Relaxed structures from a DFT study of SiH3(NiPr2) adsorbed on amorphous HfO2 with 6.7 OH per nm²

They can include metastable forms and reference structures, such as a clean host or a free molecule. Learned potentials proposed many of the starting structures, and made any amorphous part.

A slab (C6H31Hf28NO63Si), relaxed in r2SCAN+rVV10 with the first 49 atoms held:
130
Lattice="11.0452 0 0 -0.3012 10.8186 0 0 0 34" pbc="T T F"
H 3.936 6.808 5
O 4.146 7.473 5.655
H 0.503 1.544 6.021
H 2.618 3.776 6.006
O 1.034 0.885 6.479
O 1.971 3.436 6.627
H 6.892 8.544 6.691
O 1.544 9.102 6.869
O 9.528 8.735 7.066
Hf 3.057 7.979 7.209
H 4.377 10.627 7.22
O 2.018 6.307 7.3
O 4.565 9.685 7.311
O 6.901 8.257 7.61
Hf -0.088 9.996 7.559
O 10.165 4.413 7.75
Hf 2.333 1.742 7.914
O 4.261 1.958 7.916
Hf 1.026 4.792 7.981
H 6.879 6.044 7.958
O 9.872 0.572 8.287
O 6.962 5.309 8.578
O 7.571 2.533 8.751
Hf 8.725 8.243 8.782
O 1.72 0.124 8.932
Hf 5.617 9.168 9.042
O 1.548 3.061 9.13
Hf 8.717 4.309 9.109
O 3.958 7.954 9.117
Hf 5.618 2.347 9.356
O 9.403 6.454 9.389
O 10.53 9.066 9.431
O 5.564 0.263 9.567
Hf 8.797 1.012 9.78
O 7.66 9.826 9.836
O 0.983 5.385 9.872
O 5.046 4.194 9.951
O 6.887 7.56 9.973
O 9.74 2.813 10.215
Hf 6.206 5.764 10.69
O 1.466 8.172 10.661
Hf 0.733 10.249 10.7
Hf -0.152 6.857 10.828
Hf 0.517 3.438 10.92
O 7.726 4.499 10.956
O 4.279 2.079 11.061
O 6.846 1.814 11.203
Hf 3.387 7.977 11.179
O 5.192 9.052 11.168
O 9.966 0.159 11.252
O 0.984 1.477 11.335
O 4.173 6.113 11.329
O 2.795 10.171 11.548
Hf 5.165 0.302 11.637
O 10.295 5.04 11.592
Hf 4.025 4.003 11.764
O 9.403 8.09 11.792
Hf 7.379 8.704 11.751
O 2.089 3.87 12.165
O 6.735 6.887 12.471
O 6.688 10.46 12.508
Hf 7.477 3.123 12.611
O 5.769 4.246 12.609
O 0.448 9.897 12.726
O 0.389 6.87 12.92
Hf 10.786 1.063 12.977
O 8.856 1.719 13.228
O -0.072 3.153 13.213
O 3.017 8.105 13.243
O 4.413 0.165 13.522
Hf 10.224 5.147 13.577
Hf 10.151 8.587 13.745
O 8.282 4.688 13.813
O 7.946 8.763 13.847
Hf 2.245 10.082 13.752
H 5.794 4.866 13.925
O 3.2 5.198 14.02
O 1.571 1.218 14.064
O 6.551 1.864 14.087
Hf 7.919 0.146 14.171
Hf 1.857 3.319 14.166
O 3.896 2.858 14.313
Hf 7.418 6.69 14.378
Hf 1.929 6.797 14.374
O 9.638 10.52 14.385
O 9.458 6.83 14.619
O 0.743 5.044 14.82
O 5.879 5.307 14.846
O 0.99 8.616 14.866
Hf 4.924 1.312 15.087
O 6.178 10.636 15.671
O 3.108 10.666 15.705
Hf 4.184 4.662 15.8
H 8.436 1.534 15.94
H 10.728 2.206 15.905
H 6.071 9.695 15.91
O 6.633 7.644 15.96
O 2.954 6.449 16.176
O 2.347 3.585 16.254
H 6.043 7.133 16.535
H -0.13 10.637 16.455
H 2.522 10.7 16.466
O 5.048 2.792 16.615
H 1.67 4.157 16.635
Si 9.605 1.892 16.818
H 8.925 9.173 16.779
H 10.457 8.299 16.948
H 3.18 6.914 16.985
C 9.825 9.073 17.39
H 5.423 2.797 17.496
H 9.138 3.116 17.517
O 4.915 5.524 17.489
C 10.599 10.386 17.473
N 10.069 0.696 17.936
H 1.436 9.432 17.923
H 5.675 5.192 17.969
H 1.684 0.352 18.332
C 0.813 10.237 18.323
H 9.513 8.719 18.376
H 7.303 10.468 18.419
H 7.483 1.389 18.696
C 7.886 0.453 19.1
C 9.405 0.547 19.241
H 0.576 9.982 19.359
H 9.454 10.419 19.661
H 9.477 2.631 19.847
H 7.411 0.281 20.068
C 9.812 1.656 20.208
H 10.897 1.69 20.315
H 9.367 1.492 21.192

A slab (C6H31Hf28NO63Si), relaxed in r2SCAN+rVV10 with the first 49 atoms held:
130
Lattice="11.0452 0 0 -0.3012 10.8186 0 0 0 34" pbc="T T F"
H 3.936 6.808 5
O 4.146 7.473 5.655
H 0.503 1.544 6.021
H 2.618 3.776 6.006
O 1.034 0.885 6.479
O 1.971 3.436 6.627
H 6.892 8.544 6.691
O 1.544 9.102 6.869
O 9.528 8.735 7.066
Hf 3.057 7.979 7.209
H 4.377 10.627 7.22
O 2.018 6.307 7.3
O 4.565 9.685 7.311
O 6.901 8.257 7.61
Hf -0.088 9.996 7.559
O 10.165 4.413 7.75
Hf 2.333 1.742 7.914
O 4.261 1.958 7.916
Hf 1.026 4.792 7.981
H 6.879 6.044 7.958
O 9.872 0.572 8.287
O 6.962 5.309 8.578
O 7.571 2.533 8.751
Hf 8.725 8.243 8.782
O 1.72 0.124 8.932
Hf 5.617 9.168 9.042
O 1.548 3.061 9.13
Hf 8.717 4.309 9.109
O 3.958 7.954 9.117
Hf 5.618 2.347 9.356
O 9.403 6.454 9.389
O 10.53 9.066 9.431
O 5.564 0.263 9.567
Hf 8.797 1.012 9.78
O 7.66 9.826 9.836
O 0.983 5.385 9.872
O 5.046 4.194 9.951
O 6.887 7.56 9.973
O 9.74 2.813 10.215
Hf 6.206 5.764 10.69
O 1.466 8.172 10.661
Hf 0.733 10.249 10.7
Hf -0.152 6.857 10.828
Hf 0.517 3.438 10.92
O 7.726 4.499 10.956
O 4.279 2.079 11.061
O 6.846 1.814 11.203
Hf 3.387 7.977 11.179
O 5.192 9.052 11.168
O 9.957 0.159 11.259
O 0.98 1.473 11.329
O 4.177 6.114 11.331
O 2.795 10.171 11.549
Hf 5.165 0.3 11.637
O 10.289 5.043 11.585
Hf 4.03 4.001 11.767
O 9.402 8.09 11.794
Hf 7.382 8.707 11.752
O 2.094 3.876 12.155
O 6.737 6.889 12.472
O 6.687 10.461 12.513
Hf 7.479 3.12 12.613
O 5.775 4.246 12.612
O 0.443 9.897 12.725
O 0.382 6.87 12.92
Hf 10.783 1.06 12.976
O 8.856 1.717 13.247
O -0.071 3.156 13.183
O 3.012 8.104 13.243
O 4.415 0.164 13.523
Hf 10.219 5.149 13.567
O 8.281 4.689 13.813
Hf 10.153 8.59 13.753
O 7.949 8.765 13.847
Hf 2.243 10.084 13.75
H 5.793 4.862 13.928
O 1.582 1.22 14.04
O 3.196 5.204 14.016
O 6.561 1.871 14.107
Hf 1.858 3.315 14.15
Hf 7.918 0.139 14.182
O 3.899 2.862 14.29
Hf 7.411 6.692 14.377
Hf 1.921 6.8 14.373
O 9.643 10.52 14.401
O 9.454 6.829 14.629
O 0.739 5.036 14.807
O 5.874 5.306 14.849
O 0.983 8.614 14.864
Hf 4.921 1.318 15.084
H 10.71 2.229 15.613
O 6.162 10.638 15.668
O 3.093 10.679 15.704
Hf 4.17 4.669 15.795
O 6.598 7.667 15.934
H 6.061 9.697 15.913
H 8.556 1.323 16.105
O 2.341 3.568 16.239
O 2.925 6.439 16.18
H 9.98 4.307 16.409
H 2.48 10.735 16.441
H 6.003 7.161 16.508
O 5.034 2.8 16.611
H 1.655 4.13 16.62
Si 9.893 1.675 16.711
H 7.57 4.164 16.78
H 3.139 6.904 16.992
H 8.117 5.816 17.145
H 10.448 0.429 17.28
C 9.634 4.293 17.449
H 5.335 2.804 17.52
C 8.182 4.769 17.454
O 4.89 5.528 17.488
H 10.532 6.231 17.731
N 9.775 2.899 17.9
H 5.684 5.211 17.922
H 0.521 4.887 18.246
C 10.538 5.253 18.217
H 7.766 4.713 18.466
H 7.345 2.098 18.819
H 8.41 0.697 18.956
H 10.204 5.389 19.248
C 9.401 2.605 19.293
C 8.187 1.682 19.377
H 10.899 1.082 19.649
H 9.125 3.558 19.754
H 0.387 2.723 20.03
C 10.584 2.038 20.072
H 7.877 1.532 20.414
H 10.318 1.872 21.119

A slab (C6H31Hf28NO63Si), relaxed in r2SCAN+rVV10 with the first 49 atoms held:
130
Lattice="11.0452 0 0 -0.3012 10.8186 0 0 0 34" pbc="T T F"
H 3.936 6.808 5
O 4.146 7.473 5.655
H 0.503 1.544 6.021
H 2.618 3.776 6.006
O 1.034 0.885 6.479
O 1.971 3.436 6.627
H 6.892 8.544 6.691
O 1.544 9.102 6.869
O 9.528 8.735 7.066
Hf 3.057 7.979 7.209
H 4.377 10.627 7.22
O 2.018 6.307 7.3
O 4.565 9.685 7.311
O 6.901 8.257 7.61
Hf -0.088 9.996 7.559
O 10.165 4.413 7.75
Hf 2.333 1.742 7.914
O 4.261 1.958 7.916
Hf 1.026 4.792 7.981
H 6.879 6.044 7.958
O 9.872 0.572 8.287
O 6.962 5.309 8.578
O 7.571 2.533 8.751
Hf 8.725 8.243 8.782
O 1.72 0.124 8.932
Hf 5.617 9.168 9.042
O 1.548 3.061 9.13
Hf 8.717 4.309 9.109
O 3.958 7.954 9.117
Hf 5.618 2.347 9.356
O 9.403 6.454 9.389
O 10.53 9.066 9.431
O 5.564 0.263 9.567
Hf 8.797 1.012 9.78
O 7.66 9.826 9.836
O 0.983 5.385 9.872
O 5.046 4.194 9.951
O 6.887 7.56 9.973
O 9.74 2.813 10.215
Hf 6.206 5.764 10.69
O 1.466 8.172 10.661
Hf 0.733 10.249 10.7
Hf -0.152 6.857 10.828
Hf 0.517 3.438 10.92
O 7.726 4.499 10.956
O 4.279 2.079 11.061
O 6.846 1.814 11.203
Hf 3.387 7.977 11.179
O 5.192 9.052 11.168
O 9.959 0.16 11.256
O 0.983 1.474 11.333
O 4.175 6.114 11.332
O 2.794 10.172 11.547
Hf 5.163 0.3 11.637
O 10.29 5.042 11.583
Hf 4.03 4 11.772
O 9.402 8.091 11.795
Hf 7.38 8.707 11.754
O 2.091 3.878 12.159
O 6.734 6.89 12.474
O 6.686 10.462 12.516
Hf 7.479 3.122 12.61
O 5.777 4.248 12.612
O 0.445 9.898 12.726
O 0.386 6.87 12.918
Hf 10.781 1.061 12.975
O 8.855 1.719 13.249
O -0.074 3.156 13.188
O 3.012 8.108 13.245
O 4.412 0.162 13.523
Hf 10.223 5.151 13.564
O 8.283 4.695 13.793
Hf 10.153 8.591 13.753
Hf 2.241 10.081 13.753
H 5.804 4.853 13.937
O 7.947 8.764 13.851
O 3.203 5.209 14.018
O 1.564 1.223 14.061
O 6.561 1.876 14.112
Hf 7.918 0.141 14.184
Hf 1.854 3.314 14.152
O 3.901 2.865 14.273
Hf 7.416 6.69 14.379
Hf 1.923 6.799 14.374
O 9.642 10.521 14.393
O 9.457 6.829 14.624
O 0.744 5.036 14.802
O 5.887 5.291 14.86
O 0.985 8.615 14.863
Hf 4.917 1.32 15.079
O 6.158 10.639 15.668
O 3.089 10.681 15.704
H 10.559 2.555 15.806
Hf 4.172 4.667 15.793
H 6.054 9.7 15.915
O 6.613 7.646 15.951
H 8.569 1.294 16.121
O 2.351 3.556 16.24
H 8.521 4.185 16.201
O 2.931 6.438 16.18
H 2.467 10.75 16.434
H 6.013 7.142 16.522
O 5.011 2.781 16.623
H 1.678 4.101 16.665
Si 9.855 1.705 16.795
H 10.872 4.782 17.015
H 3.133 6.894 17
H 10.597 0.472 17.129
C 8.182 4.382 17.224
H 7.925 5.445 17.282
H 7.279 3.787 17.365
O 4.875 5.508 17.504
H 5.13 2.746 17.574
H 5.661 5.167 17.935
C 10.503 4.883 18.04
N 9.577 2.586 18.237
C 9.258 4.027 18.245
H 10.271 5.941 18.183
H 7.152 1.412 18.718
H 0.246 4.597 18.739
H 9.474 0.781 19.227
H 8.862 4.251 19.24
C 9.164 1.815 19.42
C 7.645 1.802 19.612
H 7.264 2.807 19.812
H 7.368 1.17 20.459
H 10.972 2.248 20.524
C 9.893 2.273 20.68
H 9.613 3.291 20.961
H 9.648 1.622 21.521

A slab (C6H31Hf28NO63Si), relaxed in r2SCAN+rVV10 with the first 49 atoms held:
130
Lattice="11.0452 0 0 -0.3012 10.8186 0 0 0 34" pbc="T T F"
H 3.936 6.808 5
O 4.146 7.473 5.655
H 0.503 1.544 6.021
H 2.618 3.776 6.006
O 1.034 0.885 6.479
O 1.971 3.436 6.627
H 6.892 8.544 6.691
O 1.544 9.102 6.869
O 9.528 8.735 7.066
Hf 3.057 7.979 7.209
H 4.377 10.627 7.22
O 2.018 6.307 7.3
O 4.565 9.685 7.311
O 6.901 8.257 7.61
Hf -0.088 9.996 7.559
O 10.165 4.413 7.75
Hf 2.333 1.742 7.914
O 4.261 1.958 7.916
Hf 1.026 4.792 7.981
H 6.879 6.044 7.958
O 9.872 0.572 8.287
O 6.962 5.309 8.578
O 7.571 2.533 8.751
Hf 8.725 8.243 8.782
O 1.72 0.124 8.932
Hf 5.617 9.168 9.042
O 1.548 3.061 9.13
Hf 8.717 4.309 9.109
O 3.958 7.954 9.117
Hf 5.618 2.347 9.356
O 9.403 6.454 9.389
O 10.53 9.066 9.431
O 5.564 0.263 9.567
Hf 8.797 1.012 9.78
O 7.66 9.826 9.836
O 0.983 5.385 9.872
O 5.046 4.194 9.951
O 6.887 7.56 9.973
O 9.74 2.813 10.215
Hf 6.206 5.764 10.69
O 1.466 8.172 10.661
Hf 0.733 10.249 10.7
Hf -0.152 6.857 10.828
Hf 0.517 3.438 10.92
O 7.726 4.499 10.956
O 4.279 2.079 11.061
O 6.846 1.814 11.203
Hf 3.387 7.977 11.179
O 5.192 9.052 11.168
O 9.971 0.159 11.251
O 0.986 1.482 11.342
O 4.172 6.113 11.329
O 2.795 10.175 11.55
Hf 5.164 0.301 11.637
O 10.3 5.037 11.597
Hf 7.384 8.701 11.749
Hf 4.024 4.001 11.769
O 9.409 8.09 11.797
O 2.084 3.877 12.165
O 6.737 6.89 12.47
O 6.693 10.458 12.501
Hf 7.484 3.128 12.602
O 5.774 4.251 12.603
O 0.452 9.903 12.729
O 0.396 6.866 12.922
Hf 10.791 1.062 12.984
O 8.859 1.716 13.216
O -0.075 3.153 13.239
O 3.019 8.108 13.244
O 4.43 0.147 13.525
Hf 10.232 5.151 13.584
O 8.287 4.701 13.796
Hf 10.163 8.595 13.756
O 7.947 8.766 13.847
Hf 2.251 10.086 13.756
H 5.799 4.887 13.898
O 3.205 5.199 14.017
O 1.568 1.225 14.074
O 6.56 1.868 14.077
Hf 7.921 0.147 14.158
Hf 1.861 3.327 14.163
O 3.895 2.855 14.272
Hf 7.432 6.704 14.38
Hf 1.935 6.801 14.378
O 9.637 10.524 14.397
O 9.471 6.837 14.627
O 0.75 5.04 14.836
O 5.884 5.327 14.823
O 0.995 8.619 14.863
Hf 4.923 1.337 15.076
O 3.107 10.7 15.71
O 6.204 10.689 15.695
H 8.637 1.776 15.8
Hf 4.212 4.672 15.791
O 6.67 7.629 15.985
H 6.104 9.759 15.972
O 2.977 6.461 16.162
O 2.401 3.557 16.25
H 7.754 4.303 16.325
H 2.485 10.78 16.438
O 5.178 2.836 16.567
H 6.091 7.113 16.568
H 1.738 4.109 16.681
H 9.464 4.21 16.784
H 3.186 6.915 16.981
H 6.008 2.836 17.078
C 8.472 4.541 17.113
H 8.525 5.626 17.226
Si 8.895 1.539 17.252
H 10.323 1.905 17.458
O 4.908 5.547 17.486
H 8.7 0.105 17.552
H 5.531 5.089 18.053
N 7.787 2.462 18.226
C 8.08 3.896 18.438
H 6.622 0.853 18.773
H 7.147 4.368 18.768
H 5.244 2.9 19.148
C 7.069 1.709 19.292
H 10.064 3.656 19.283
C 9.136 4.187 19.506
H 9.354 5.257 19.529
C 5.927 2.51 19.905
H 8.812 0.587 19.97
C 7.973 1.144 20.391
H 6.293 3.341 20.513
H 8.803 3.893 20.5
H 5.352 1.857 20.564
H 7.403 0.456 21.02
H 8.372 1.929 21.034
